Relaxed structures from a DFT study of a Si dangling bond (backed by two O and one Si) near the interface of SiO2 on Si0.75Ge0.25(110) strained to Si

They can include metastable forms and reference structures, such as a clean host or a free molecule. Learned potentials proposed many of the starting structures, and made any amorphous part.

A reaction's end (Ge24H7O74Si128, net moment 1 μB), relaxed in r2SCAN:
233
Lattice="10.8886 0 0 0 11.5491 0 -0.1192 0.8476 31.2664" pbc="T T T"
Si 1.499 4.101 0.542
Si 1.485 0.326 0.616
Si 7.926 2.161 0.631
Si 7.96 6.08 0.627
Si 1.456 7.903 0.643
Si 2.854 6.04 0.676
Si 2.719 9.885 0.696
Si 6.624 0.216 0.849
Si 2.891 2.208 0.768
Si 6.678 4.136 0.831
Si 6.704 8.038 0.834
Si 8.067 9.938 0.802
Si -0.001 0.306 2.502
Si 9.49 2.205 2.451
Si 0.012 4.124 2.452
Si 9.49 6.029 2.459
Ge 0.01 7.955 2.563
Si 9.534 9.928 2.615
Si 4.023 6.052 2.707
Si 3.982 9.909 2.685
Si 5.34 0.252 2.778
Si 4.039 2.186 2.782
Ge 5.396 4.127 2.803
Ge 5.389 7.999 2.786
Si 1.234 0.275 4.536
Si 8.156 2.198 4.459
Si 1.28 4.164 4.484
Si 8.196 6.048 4.488
Si 6.78 0.294 4.611
Ge 2.608 2.204 4.64
Si 2.663 6.051 4.597
Si 1.294 7.948 4.601
Ge 2.64 9.906 4.628
Ge 8.179 9.908 4.595
Si 6.852 4.133 4.65
Si 6.819 7.951 4.663
Si 10.847 0.25 6.503
Ge 9.463 2.175 6.473
Si 5.467 4.149 6.547
Ge -0.025 4.156 6.488
Si 4.077 6.048 6.497
Si 9.493 6.093 6.459
Si 10.859 7.985 6.541
Si 5.454 0.263 6.554
Ge 4.072 2.214 6.584
Si 5.43 7.976 6.562
Si 4.078 9.904 6.554
Si 9.508 9.895 6.571
Ge 8.122 6.068 8.419
Ge 1.343 0.274 8.463
Si 6.787 0.272 8.484
Si 2.7 2.227 8.525
Si 8.124 2.196 8.461
Si 1.332 4.113 8.472
Si 6.773 4.108 8.483
Ge 2.715 6.056 8.465
Si 1.336 8.002 8.465
Si 6.746 8.011 8.516
Si 2.736 9.881 8.493
Si 8.142 9.905 8.488
Si 9.489 2.194 10.387
Si -0.013 4.094 10.402
Ge 5.417 4.132 10.448
Si 4.076 6.091 10.421
Ge 9.543 6.07 10.395
Si 0.017 8.027 10.418
Si 9.513 9.908 10.401
Si -0.033 11.827 10.43
Ge 5.405 11.824 10.441
Si 4.011 2.21 10.459
Si 5.429 7.994 10.472
Si 4.036 9.871 10.462
Si 8.137 2.2 12.318
Si 1.318 4.109 12.345
Ge 2.678 6.072 12.344
Si 2.68 2.196 12.389
Si 6.786 4.102 12.4
Ge 8.137 6.062 12.385
Si 1.31 8.028 12.39
Si 6.747 8.002 12.428
Si 2.711 9.909 12.412
Ge 8.164 9.909 12.372
Si 1.347 11.814 12.351
Si 6.778 11.844 12.398
Si 4.061 2.181 14.297
Ge 9.522 2.222 14.255
Si 5.429 4.082 14.314
Si 0.008 4.161 14.293
Ge 4.107 6.077 14.32
Si 9.531 6.074 14.313
Si -0.026 7.992 14.333
Ge 0.024 11.791 14.344
Si 5.426 11.838 14.325
Si 5.432 8.044 14.389
Si 4.039 9.932 14.384
Si 9.489 9.878 14.357
Si 1.465 4.114 16.143
Si 6.748 4.095 16.246
Ge 8.079 6.062 16.21
Si 8.085 9.921 16.242
Si 2.785 2.184 16.257
Ge 8.202 2.196 16.277
Si 2.736 6.05 16.253
Ge 1.321 7.991 16.327
Si 6.748 11.832 16.271
Si 1.363 11.862 16.334
Si 6.698 8.033 16.386
Si 2.724 9.937 16.374
Si 0.203 4.208 18.061
Si 9.54 5.959 18.054
Si 9.412 9.996 18.149
Si 4.115 2.204 18.213
Si 9.675 2.346 18.181
Si 5.46 4.125 18.21
Si 4.051 6 18.186
Si 10.687 8.002 18.203
Si 5.436 11.81 18.237
Si -0.027 11.832 18.26
Si 5.302 7.956 18.369
Si 3.993 9.973 18.397
H 3.188 2.211 19.385
O 8.661 2.794 19.407
O 8.672 5.553 19.422
O 1.057 4.351 19.482
O 8.482 10.169 19.496
O 6.422 4.165 19.557
O 3.142 5.97 19.558
O 0.856 11.609 19.634
O 6.397 11.779 19.577
O 6.122 7.669 19.795
O 3.087 10.229 19.767
Si 7.986 4.165 19.951
Si 1.935 5.347 20.419
Si 0.289 7.929 20.466
Si 7.415 10.884 20.461
Si 1.744 10.647 20.591
H 9.17 7.123 20.852
O 1.048 6.581 20.973
O 0.99 9.277 21.015
O 9.658 7.929 21.07
Si 6.132 8.195 21.323
O 6.647 9.726 21.292
O 8.225 4.159 21.522
O 8.095 11.893 21.524
O 2.505 4.528 21.677
O 4.652 8.203 21.998
O 1.966 11.448 21.966
O 7.027 7.222 22.286
O 3.083 2.107 22.58
O 4.954 3.973 22.586
Si 3.355 3.693 22.741
Si 7.7 0.818 23.02
O 6.612 2.004 23.012
Si 8.709 4.577 22.988
O 9.188 6.127 23.067
Si 2.093 0.973 23.168
O 9.956 3.677 23.446
Si 8.129 7.289 23.496
H 0.614 7.566 23.498
Si 6.076 3.395 23.619
Si 4.457 8.327 23.604
O 0.71 1.663 23.654
O 8.43 8.88 23.691
O 9.03 1.24 23.808
O 6.997 11.153 23.788
O 7.362 4.348 23.873
O 3.216 9.279 23.962
Si 10.21 2.261 24.194
O 4.117 6.856 24.213
O 2.927 4.059 24.27
O 5.828 8.907 24.255
H 0.447 9.238 24.448
Si 7.228 9.71 24.433
O 2.717 11.78 24.47
O 0.802 10.046 24.834
Si 2.399 10.263 24.96
O 5.319 3.242 25.052
O 7.816 6.858 25.052
Si 3.881 3.796 25.563
Si 3.611 6.696 25.749
O 10.13 2.529 25.797
O 2.008 6.958 25.849
O 7.58 9.937 25.993
O 10.285 7.145 26.118
O 9.06 4.877 26.325
O 4.006 5.231 26.313
Si 8.805 6.475 26.281
H 6.652 0.721 26.502
O 3.233 2.69 26.525
O 2.864 10.021 26.498
O 4.373 7.845 26.579
Si 0.801 7.045 26.92
Si 9.458 3.44 26.955
Si 6.753 10.904 27.013
O 5.296 10.277 27.211
Si 4.062 9.27 27.285
O 8.123 2.797 27.621
O 8.136 7.039 27.636
O 1.359 1.315 27.795
O 0.881 5.769 27.887
O 1.002 8.315 27.884
Si 2.634 2.287 27.956
O 10.466 3.599 28.216
O 7.464 10.897 28.466
O 9.853 12.04 28.551
O 2.164 3.634 28.73
O 9.671 9.436 28.711
O 3.728 1.49 28.848
Si 0.784 4.476 28.825
O 3.834 8.874 28.843
O 7.375 4.953 28.924
Si 7.447 3.354 28.985
Si 7.421 6.552 28.992
Si 0.526 12.132 28.964
O 5.923 2.841 29.07
O 5.914 7.149 29.079
Si 0.347 9.189 29.054
O 1.101 10.623 29.131
Si 8.925 10.822 29.098
Si 4.756 7.988 29.845
Si 4.794 2.069 29.916
O 8.301 2.91 30.304
O 8.313 6.985 30.289
O 0.649 1.341 30.393
O 0.537 4.88 30.373
O 0.47 8.516 30.518
O 3.78 6.976 30.654
O 8.867 10.913 30.707
O 5.511 0.909 30.784
H 3.547 10.751 30.825
O 3.996 3.06 30.916
O 5.503 9.006 30.855
H 5.584 5.031 30.981

A reaction's end (Ge24H7O74Si128, net moment 1 μB), relaxed in r2SCAN:
233
Lattice="10.8886 0 0 0 11.5491 0 -0.1192 0.8476 31.2664" pbc="T T T"
Si 1.512 4.086 0.537
Si 1.5 0.315 0.608
Si 7.942 2.15 0.616
Si 7.975 6.066 0.62
Si 1.468 7.891 0.644
Si 2.865 6.027 0.673
Si 2.732 9.872 0.691
Si 6.639 0.206 0.839
Si 2.908 2.195 0.758
Si 6.691 4.123 0.823
Si 6.722 8.025 0.833
Si 8.083 9.927 0.798
Si 9.501 2.192 2.441
Si 0.025 4.109 2.445
Si 0.012 0.294 2.494
Si 9.503 6.014 2.452
Ge 0.022 7.941 2.561
Si 9.548 9.915 2.611
Si 4.035 6.038 2.703
Si 3.995 9.896 2.679
Si 5.354 0.239 2.768
Si 4.051 2.172 2.774
Ge 5.409 4.112 2.796
Ge 5.402 7.985 2.781
Si 1.245 0.261 4.531
Si 8.167 2.183 4.451
Si 1.291 4.149 4.478
Si 8.206 6.033 4.481
Si 6.79 0.279 4.603
Ge 2.62 2.189 4.633
Si 6.862 4.118 4.645
Si 2.674 6.036 4.593
Si 1.306 7.933 4.598
Ge 2.651 9.891 4.622
Ge 8.19 9.894 4.591
Si 6.83 7.936 4.659
Si 5.463 0.247 6.545
Si 10.857 0.235 6.497
Ge 9.472 2.159 6.465
Ge -0.015 4.14 6.482
Si 5.476 4.133 6.543
Si 4.086 6.032 6.495
Si 9.501 6.077 6.453
Si -0.021 7.969 6.536
Si 4.087 9.888 6.549
Ge 4.081 2.197 6.579
Si 5.439 7.961 6.559
Si 9.517 9.88 6.568
Ge 8.129 6.051 8.412
Ge 1.348 0.257 8.46
Si 6.796 0.255 8.474
Si 2.706 2.211 8.519
Si 8.132 2.179 8.454
Si 1.339 4.097 8.467
Si 6.78 4.091 8.481
Ge 2.722 6.04 8.463
Si 1.342 7.985 8.462
Si 6.755 7.995 8.512
Si 2.742 9.864 8.487
Si 8.152 9.888 8.486
Si 9.494 2.178 10.381
Si -0.007 4.077 10.398
Ge 5.422 4.114 10.448
Si 4.083 6.075 10.419
Ge 9.547 6.052 10.39
Si 0.023 8.008 10.417
Si 9.518 9.889 10.404
Si -0.029 11.81 10.43
Ge 5.41 11.805 10.428
Si 4.016 2.192 10.452
Si 5.435 7.978 10.466
Si 4.04 9.853 10.455
Si 8.136 2.183 12.309
Si 1.328 4.095 12.338
Ge 2.688 6.056 12.345
Si 2.687 2.179 12.384
Si 6.784 4.085 12.405
Ge 8.136 6.043 12.377
Si 1.316 8.009 12.39
Si 6.747 7.983 12.426
Si 2.715 9.89 12.406
Ge 8.165 9.889 12.377
Si 1.351 11.795 12.352
Si 6.779 11.825 12.384
Ge 9.533 2.213 14.233
Si 4.063 2.164 14.295
Si 0.015 4.149 14.28
Si 5.434 4.065 14.332
Ge 4.102 6.057 14.333
Si 9.533 6.056 14.299
Si -0.022 7.969 14.334
Ge 0.02 11.772 14.341
Si 5.425 11.815 14.306
Si 5.432 8.023 14.389
Si 4.034 9.908 14.382
Si 9.494 9.853 14.363
Si 1.452 4.095 16.145
Si 2.769 2.162 16.245
Ge 8.099 6.049 16.206
Si 6.792 11.825 16.216
Ge 8.229 2.189 16.257
Si 6.758 4.084 16.268
Si 2.721 6.034 16.264
Si 8.096 9.893 16.256
Si 1.349 11.838 16.336
Ge 1.281 7.962 16.361
Si 6.701 8.008 16.384
Si 2.696 9.906 16.361
Si 0.194 4.174 18.072
Si 9.525 5.926 18.082
Si 5.466 11.805 18.14
Si 4.114 2.174 18.183
Si 9.681 2.3 18.183
Si 5.443 4.102 18.231
Si 4.033 5.987 18.203
Si 9.402 9.963 18.189
Si 10.65 7.969 18.29
Si 4.025 9.995 18.331
Si -0.019 11.78 18.282
Si 5.283 7.95 18.356
H 3.207 2.135 19.369
O 8.614 2.727 19.369
O 8.585 5.479 19.369
O 1.072 4.295 19.48
O 6.391 11.724 19.499
O 6.373 4.083 19.605
O 3.106 5.978 19.566
O 8.494 10.126 19.559
O 0.87 11.504 19.64
O 3.247 10.421 19.731
O 6.081 7.696 19.8
Si 7.954 4.096 19.935
Si 1.922 5.303 20.427
Si 7.389 10.891 20.449
Si 0.376 7.931 20.554
Si 1.867 10.633 20.574
O 1.42 9.116 20.917
O 0.998 6.492 21.019
Si 6.085 8.217 21.324
O 6.652 9.733 21.32
O 8.277 4.08 21.497
O 7.991 11.977 21.475
O 2.523 4.482 21.668
O 4.603 8.26 21.999
O 2.032 11.44 21.959
O 6.937 7.219 22.304
O 10.25 10.448 22.362
O 3.145 2.098 22.613
O 4.974 4.015 22.603
H 9.526 9.844 22.563
Si 3.384 3.692 22.75
Si 8.75 4.597 22.93
Si 7.696 0.866 22.995
O 9.166 6.175 22.967
Si 2.111 0.981 23.148
O 6.563 2.009 23.059
H -0.08 10.36 23.147
O 10.027 3.768 23.445
Si 8.063 7.248 23.48
O 0.721 1.686 23.597
Si 6.099 3.434 23.631
Si 4.428 8.356 23.605
O 9.017 1.364 23.747
O 8.388 8.842 23.672
O 7.409 4.368 23.833
O 7.077 11.168 23.788
O 3.187 9.289 24.006
Si 10.239 2.32 24.149
O 4.117 6.877 24.212
O 2.944 4.065 24.276
O 5.798 8.953 24.251
Si 7.213 9.719 24.423
O 2.662 11.782 24.484
O 0.776 10.057 24.865
O 7.816 6.824 25.043
Si 2.385 10.277 25.004
O 5.36 3.321 25.079
H 0.359 9.247 25.172
Si 3.898 3.82 25.572
Si 3.604 6.713 25.746
O 10.163 2.545 25.764
O 1.999 6.974 25.84
O 7.579 9.913 25.985
O 10.288 7.17 26.11
O 9.099 4.883 26.33
O 3.985 5.254 26.328
Si 8.813 6.472 26.275
O 3.266 2.691 26.521
O 2.85 10.029 26.537
H 6.676 12.258 26.486
O 4.367 7.861 26.577
Si 9.484 3.431 26.937
Si 0.803 7.026 26.923
Si 6.763 10.895 27.007
O 5.297 10.288 27.206
Si 4.066 9.277 27.3
O 8.143 2.792 27.597
O 8.141 7.039 27.625
O 1.381 1.303 27.783
Si 2.656 2.278 27.945
O 0.875 5.746 27.874
O 1.003 8.302 27.881
O 10.485 3.57 28.206
O 7.478 10.886 28.455
O 9.87 12.029 28.537
O 2.181 3.624 28.72
O 9.682 9.429 28.701
O 3.746 1.477 28.838
Si 0.796 4.453 28.82
O 7.387 4.944 28.9
O 3.848 8.873 28.853
Si 7.464 3.344 28.965
Si 7.429 6.543 28.982
Si 0.544 12.123 28.953
O 5.941 2.827 29.051
O 5.922 7.139 29.068
Si 0.355 9.18 29.057
O 1.113 10.612 29.121
Si 8.939 10.817 29.092
Si 4.771 7.977 29.848
Si 4.814 2.057 29.904
O 8.316 2.903 30.286
O 8.323 6.971 30.278
O 0.666 1.331 30.382
O 0.551 4.866 30.364
O 0.479 8.506 30.517
O 3.793 6.964 30.651
O 8.881 10.906 30.699
O 5.531 0.896 30.77
H 3.559 10.736 30.819
O 4.014 3.047 30.904
O 5.523 8.993 30.852
H 5.6 5.019 30.969

A reaction's end (Ge24H7O74Si128, net moment 1 μB), relaxed in r2SCAN:
233
Lattice="10.8886 0 0 0 11.5491 0 -0.1192 0.8476 31.2664" pbc="T T T"
Si 1.49 0.334 0.629
Si 7.931 2.172 0.645
Si 1.504 4.108 0.564
Si 7.965 6.089 0.649
Si 2.859 6.048 0.691
Si 1.462 7.911 0.656
Si 2.726 9.894 0.708
Si 2.895 2.215 0.787
Si 6.681 4.146 0.847
Si 8.073 9.947 0.817
Si 6.63 0.227 0.859
Si 6.711 8.047 0.853
Si 0.004 0.315 2.514
Si 9.496 2.214 2.462
Si 0.017 4.132 2.468
Si 9.496 6.038 2.476
Ge 0.015 7.965 2.573
Si 9.54 9.938 2.628
Si 4.028 6.061 2.721
Si 3.988 9.918 2.696
Si 5.347 0.26 2.788
Si 4.044 2.193 2.798
Ge 5.399 4.134 2.818
Ge 5.394 8.009 2.801
Si 1.24 0.284 4.548
Si 8.163 2.207 4.472
Si 1.286 4.174 4.498
Si 8.201 6.058 4.504
Si 6.787 0.304 4.62
Si 2.668 6.061 4.612
Si 1.299 7.957 4.61
Ge 2.645 9.914 4.638
Ge 8.186 9.917 4.61
Ge 2.613 2.213 4.657
Si 6.858 4.142 4.663
Si 6.824 7.96 4.677
Si 10.854 0.26 6.516
Ge 9.473 2.187 6.484
Ge -0.017 4.17 6.502
Si 4.086 6.059 6.508
Si 9.498 6.105 6.474
Si -0.024 7.995 6.548
Si 5.461 0.273 6.563
Ge 4.082 2.225 6.599
Si 5.474 4.161 6.56
Si 5.437 7.986 6.576
Si 4.087 9.915 6.564
Si 9.516 9.906 6.588
Ge 8.127 6.083 8.435
Ge 1.353 0.286 8.475
Si 6.798 0.284 8.488
Si 2.708 2.241 8.54
Si 8.132 2.209 8.472
Si 1.342 4.128 8.483
Si 6.781 4.121 8.493
Ge 2.725 6.07 8.478
Si 1.346 8.018 8.467
Si 6.753 8.031 8.528
Si 2.748 9.895 8.502
Si 8.153 9.919 8.506
Si -0.021 0.291 10.443
Ge 5.417 0.288 10.44
Si 9.506 2.208 10.393
Si -0.003 4.106 10.41
Si 4.093 6.112 10.434
Ge 9.559 6.087 10.407
Si 0.027 8.044 10.418
Si 9.527 9.925 10.415
Si 4.022 2.222 10.472
Ge 5.424 4.145 10.457
Si 5.442 8.014 10.486
Si 4.048 9.888 10.463
Si 8.153 2.215 12.319
Si 1.333 4.125 12.349
Si 2.693 2.21 12.406
Si 6.8 4.116 12.403
Ge 2.689 6.091 12.354
Ge 8.15 6.077 12.398
Si 1.319 8.047 12.378
Si 6.758 8.018 12.442
Si 2.725 9.919 12.415
Ge 8.177 9.925 12.396
Si 1.36 11.828 12.364
Si 6.793 11.865 12.389
Si 4.078 2.197 14.317
Ge 9.543 2.245 14.252
Si 5.446 4.098 14.316
Si 0.03 4.177 14.298
Ge 4.135 6.093 14.315
Si 9.558 6.088 14.316
Si -0.022 8.016 14.306
Si 5.441 11.854 14.308
Si 5.445 8.067 14.403
Si 9.5 9.902 14.398
Si 4.055 9.959 14.39
Ge 0.038 11.811 14.363
Si 1.498 4.12 16.14
Si 2.765 6.054 16.247
Ge 8.093 6.083 16.214
Ge 1.393 8.018 16.246
Si 6.752 11.848 16.245
Si 2.825 2.192 16.298
Ge 8.207 2.217 16.265
Si 6.755 4.119 16.25
Si 8.082 9.936 16.287
Si 6.699 8.05 16.413
Si 2.756 9.982 16.383
Si 1.365 11.887 16.358
Si 0.227 4.206 18.046
Si 9.586 5.972 18.028
Si 10.752 8.016 18.084
Si 9.668 2.385 18.166
Si 5.478 4.169 18.221
Si 4.039 6.021 18.196
Si 9.456 10.002 18.161
Si 5.481 11.795 18.209
Si 4.177 2.212 18.258
Si -0.034 11.875 18.283
Si 5.298 7.971 18.373
Si 4.002 9.993 18.409
H 3.253 2.205 19.434
O 8.671 2.884 19.392
O 6.586 11.672 19.449
O 1.059 4.334 19.491
O 8.762 5.661 19.478
O 6.467 4.3 19.551
O 3.115 6.005 19.572
O 8.637 9.966 19.681
O 0.85 11.661 19.664
O 6.109 7.683 19.82
O 3.085 10.254 19.788
Si 8.024 4.256 19.95
Si 0.43 7.94 20.302
Si 1.923 5.338 20.418
H 9.129 8.721 20.478
Si 7.476 10.834 20.48
H 9.161 7.081 20.599
Si 1.744 10.687 20.593
O 9.622 7.916 20.883
O 0.987 6.575 20.952
O 0.951 9.3 20.975
Si 6.085 8.198 21.346
O 6.664 9.716 21.321
O 8.257 4.209 21.521
O 8.12 11.88 21.525
O 2.483 4.558 21.702
O 4.61 8.244 22.017
O 1.944 11.442 21.995
O 6.985 7.226 22.31
O 3.072 2.117 22.572
O 4.943 3.987 22.574
Si 3.345 3.703 22.745
Si 7.707 0.846 23.009
O 6.626 2.037 22.972
Si 8.716 4.622 22.992
O 9.177 6.185 23.059
Si 2.078 0.992 23.176
O 9.958 3.728 23.471
Si 8.082 7.297 23.528
Si 6.077 3.419 23.6
Si 4.428 8.359 23.629
O 0.703 1.702 23.651
O 8.4 8.891 23.677
O 9.03 1.282 23.795
O 6.996 11.186 23.779
O 7.354 4.386 23.855
O 3.188 9.303 23.996
Si 10.208 2.3 24.203
O 4.107 6.879 24.221
O 2.929 4.058 24.277
O 5.809 8.943 24.258
Si 7.211 9.743 24.429
O 2.692 11.803 24.484
O 0.778 10.12 24.846
O 5.328 3.249 25.035
H 0.335 9.277 24.962
Si 2.378 10.293 24.997
O 7.804 6.871 25.081
Si 3.892 3.798 25.567
O 10.123 2.547 25.805
Si 3.607 6.703 25.76
O 2.002 6.952 25.861
O 7.585 9.965 25.982
O 10.287 7.174 26.119
O 9.073 4.898 26.338
O 4.019 5.237 26.308
Si 8.809 6.494 26.306
H 6.648 0.736 26.516
O 3.254 2.692 26.531
O 2.858 10.034 26.525
O 4.364 7.856 26.586
Si 0.799 7.046 26.938
Si 9.457 3.454 26.972
Si 6.756 10.918 27.021
O 5.301 10.281 27.202
Si 4.064 9.28 27.302
O 8.117 2.814 27.626
O 8.15 7.061 27.658
O 1.365 1.328 27.798
O 0.856 5.777 27.905
O 1.005 8.329 27.881
Si 2.642 2.296 27.962
O 10.467 3.6 28.229
O 7.473 10.899 28.467
O 9.859 12.049 28.558
O 2.17 3.652 28.719
O 9.681 9.447 28.713
Si 0.784 4.478 28.844
O 3.733 1.5 28.857
O 7.381 4.969 28.919
O 3.844 8.887 28.857
Si 7.443 3.37 28.997
Si 7.426 6.566 29.012
Si 0.533 12.143 28.972
O 5.918 2.861 29.073
O 5.918 7.162 29.084
Si 0.356 9.201 29.064
O 1.109 10.634 29.129
Si 8.932 10.831 29.109
Si 4.797 2.082 29.928
Si 4.764 7.997 29.864
O 8.299 2.924 30.31
O 8.318 6.993 30.306
O 0.66 1.352 30.398
O 0.544 4.878 30.389
O 0.485 8.522 30.52
O 3.784 6.985 30.663
O 8.869 10.918 30.714
O 5.522 0.923 30.786
H 3.548 10.76 30.832
O 3.993 3.07 30.923
O 5.514 9.015 30.867
H 5.595 5.041 30.99

A reaction's end (Ge24H7O74Si128, net moment 1 μB), relaxed in r2SCAN:
233
Lattice="10.8886 0 0 0 11.5491 0 -0.1192 0.8476 31.2664" pbc="T T T"
Si 1.509 4.112 0.545
Si 1.487 0.333 0.62
Si 7.933 2.169 0.628
Si 7.969 6.088 0.619
Si 2.865 6.051 0.677
Si 1.461 7.911 0.658
Si 2.724 9.893 0.701
Si 6.633 0.223 0.849
Si 2.896 2.214 0.766
Si 6.684 4.144 0.83
Si 6.712 8.043 0.838
Si 8.074 9.942 0.811
Si 0.006 0.314 2.508
Si 9.497 2.213 2.45
Si 0.021 4.132 2.454
Si 9.497 6.036 2.457
Ge 0.017 7.961 2.575
Si 9.542 9.935 2.622
Si 4.032 6.058 2.709
Si 3.991 9.915 2.688
Si 5.348 0.259 2.778
Si 4.045 2.193 2.78
Ge 5.405 4.133 2.804
Ge 5.397 8.005 2.79
Si 1.243 0.282 4.541
Si 8.164 2.205 4.461
Si 1.288 4.17 4.487
Si 8.203 6.054 4.487
Si 6.787 0.301 4.612
Ge 2.617 2.211 4.641
Si 2.671 6.057 4.601
Si 1.303 7.954 4.61
Ge 2.648 9.912 4.632
Ge 8.186 9.915 4.601
Si 6.859 4.14 4.653
Si 6.827 7.957 4.667
Si 10.855 0.256 6.506
Ge 9.471 2.181 6.475
Ge -0.016 4.162 6.491
Si 4.085 6.053 6.502
Si 9.501 6.099 6.459
Si -0.022 7.99 6.548
Si 5.463 0.269 6.556
Ge 4.081 2.219 6.585
Si 5.475 4.155 6.551
Si 5.438 7.982 6.567
Si 4.087 9.91 6.558
Si 9.516 9.901 6.576
Ge 8.13 6.074 8.419
Ge 1.351 0.279 8.466
Si 6.797 0.277 8.485
Si 2.707 2.232 8.525
Si 8.132 2.201 8.464
Si 1.34 4.119 8.476
Si 6.781 4.114 8.488
Ge 2.723 6.062 8.472
Si 1.344 8.008 8.474
Si 6.755 8.017 8.521
Si 2.744 9.886 8.498
Si 8.152 9.909 8.494
Si -0.026 0.282 10.433
Si 9.498 2.2 10.39
Si -0.003 4.099 10.407
Si 4.085 6.097 10.429
Ge 9.553 6.076 10.393
Si 0.027 8.032 10.43
Si 9.521 9.911 10.409
Ge 5.414 11.827 10.442
Si 4.02 2.214 10.456
Ge 5.425 4.137 10.454
Si 5.437 7.999 10.476
Si 4.043 9.875 10.467
Si 8.142 2.205 12.32
Si 1.333 4.116 12.347
Si 2.69 2.2 12.385
Si 6.793 4.109 12.407
Ge 2.69 6.079 12.356
Ge 8.146 6.066 12.379
Si 1.318 8.032 12.408
Si 6.752 8.003 12.434
Si 2.721 9.911 12.421
Ge 8.17 9.91 12.381
Si 1.355 11.817 12.352
Si 6.786 11.846 12.397
Ge 9.535 2.236 14.248
Si 4.076 2.186 14.285
Si 5.438 4.089 14.327
Si 0.022 4.168 14.291
Ge 4.104 6.081 14.345
Si 9.541 6.075 14.301
Ge 0.025 11.794 14.339
Si 5.433 11.837 14.322
Si -0.015 7.992 14.357
Si 5.444 8.042 14.403
Si 4.046 9.927 14.395
Si 9.498 9.877 14.365
Si 2.792 2.184 16.232
Si 1.466 4.106 16.151
Ge 8.096 6.06 16.194
Si 6.787 11.856 16.246
Ge 8.224 2.22 16.271
Si 6.742 4.107 16.27
Si 2.721 6.053 16.28
Si 8.096 9.928 16.251
Si 1.385 11.862 16.308
Ge 1.276 7.984 16.393
Si 6.718 8.028 16.401
Si 2.717 9.923 16.384
Si 0.221 4.155 18.084
Si 9.52 5.851 18.055
Si 4.105 2.192 18.186
Si 9.681 2.314 18.193
Si 5.432 4.117 18.239
Si 4.025 6.011 18.225
Si 9.419 10.078 18.158
Si 0.032 11.846 18.238
Si 5.479 11.84 18.191
Si 5.308 7.953 18.369
Si 10.477 7.979 18.355
Si 4.06 10.005 18.357
H 8.929 7.875 18.742
H 3.181 2.161 19.361
O 8.639 2.684 19.421
O 8.609 5.412 19.356
O 1.071 4.321 19.501
O 8.559 10.301 19.547
O 6.379 4.049 19.595
O 3.073 6.037 19.574
O 0.916 11.586 19.603
O 6.392 11.808 19.568
O 6.123 7.671 19.794
O 3.26 10.395 19.76
Si 7.953 4.058 19.957
Si 1.892 5.362 20.441
Si 1.869 10.675 20.547
Si 7.409 10.942 20.471
Si 0.28 7.971 20.584
O 1.271 9.214 20.874
O 0.935 6.543 20.998
Si 6.155 8.203 21.317
O 6.686 9.733 21.268
O 8.213 4.083 21.525
O 9.854 8.207 21.528
O 8.058 11.931 21.57
O 2.5 4.566 21.696
H 9.718 9.117 21.812
O 4.677 8.223 22.001
O 1.971 11.452 21.951
O 7.043 7.236 22.281
O 3.048 2.129 22.584
O 4.936 3.981 22.609
Si 3.335 3.711 22.757
Si 8.701 4.556 22.973
O 9.203 6.092 23.042
Si 7.661 0.824 23.074
O 6.567 1.999 23.076
Si 2.074 0.974 23.158
O 9.939 3.65 23.449
Si 8.179 7.286 23.452
O 0.674 1.628 23.643
Si 6.057 3.414 23.647
Si 4.473 8.325 23.606
O 8.443 8.894 23.683
O 6.97 11.134 23.811
O 8.992 1.229 23.87
O 7.354 4.356 23.872
O 3.243 9.288 23.97
Si 10.194 2.246 24.208
O 4.113 6.856 24.212
O 2.906 4.067 24.288
O 5.843 8.877 24.277
Si 7.231 9.691 24.448
O 2.693 11.777 24.459
O 0.803 10.052 24.778
H 0.385 9.194 24.886
O 7.864 6.874 25.021
Si 2.398 10.259 24.955
O 5.308 3.282 25.085
Si 3.86 3.814 25.583
Si 3.607 6.712 25.75
O 10.148 2.533 25.81
O 2.007 6.995 25.848
O 7.599 9.92 26.005
O 10.301 7.178 26.128
O 9.094 4.894 26.324
O 3.973 5.248 26.334
Si 8.822 6.489 26.268
H 6.701 0.72 26.506
O 3.218 2.698 26.538
O 2.85 10.012 26.497
O 4.38 7.855 26.579
Si 0.814 7.046 26.935
Si 9.47 3.452 26.958
Si 6.767 10.9 27.013
O 5.292 10.303 27.174
Si 4.068 9.283 27.276
O 8.126 2.816 27.613
O 8.135 7.042 27.62
O 1.356 1.313 27.808
O 0.899 5.755 27.876
O 1.011 8.308 27.912
Si 2.631 2.284 27.969
O 10.467 3.604 28.229
O 7.458 10.875 28.476
O 9.847 12.033 28.553
O 9.673 9.43 28.715
O 2.163 3.626 28.754
Si 0.789 4.476 28.835
O 3.853 8.9 28.839
O 3.732 1.488 28.853
O 7.369 4.964 28.92
Si 7.448 3.365 28.98
Si 7.425 6.563 28.981
Si 0.518 12.131 28.975
O 5.926 2.843 29.064
O 5.921 7.166 29.074
Si 0.347 9.188 29.074
O 1.097 10.624 29.144
Si 8.922 10.813 29.105
Si 4.766 8.006 29.844
Si 4.802 2.07 29.916
O 8.303 2.921 30.299
O 8.319 6.993 30.279
O 0.637 1.342 30.403
O 0.542 4.901 30.377
O 0.465 8.521 30.539
O 3.783 6.997 30.649
O 8.872 10.908 30.712
O 5.523 0.912 30.782
H 3.549 10.757 30.828
O 4.005 3.061 30.917
O 5.513 9.018 30.858
H 5.587 5.039 30.983
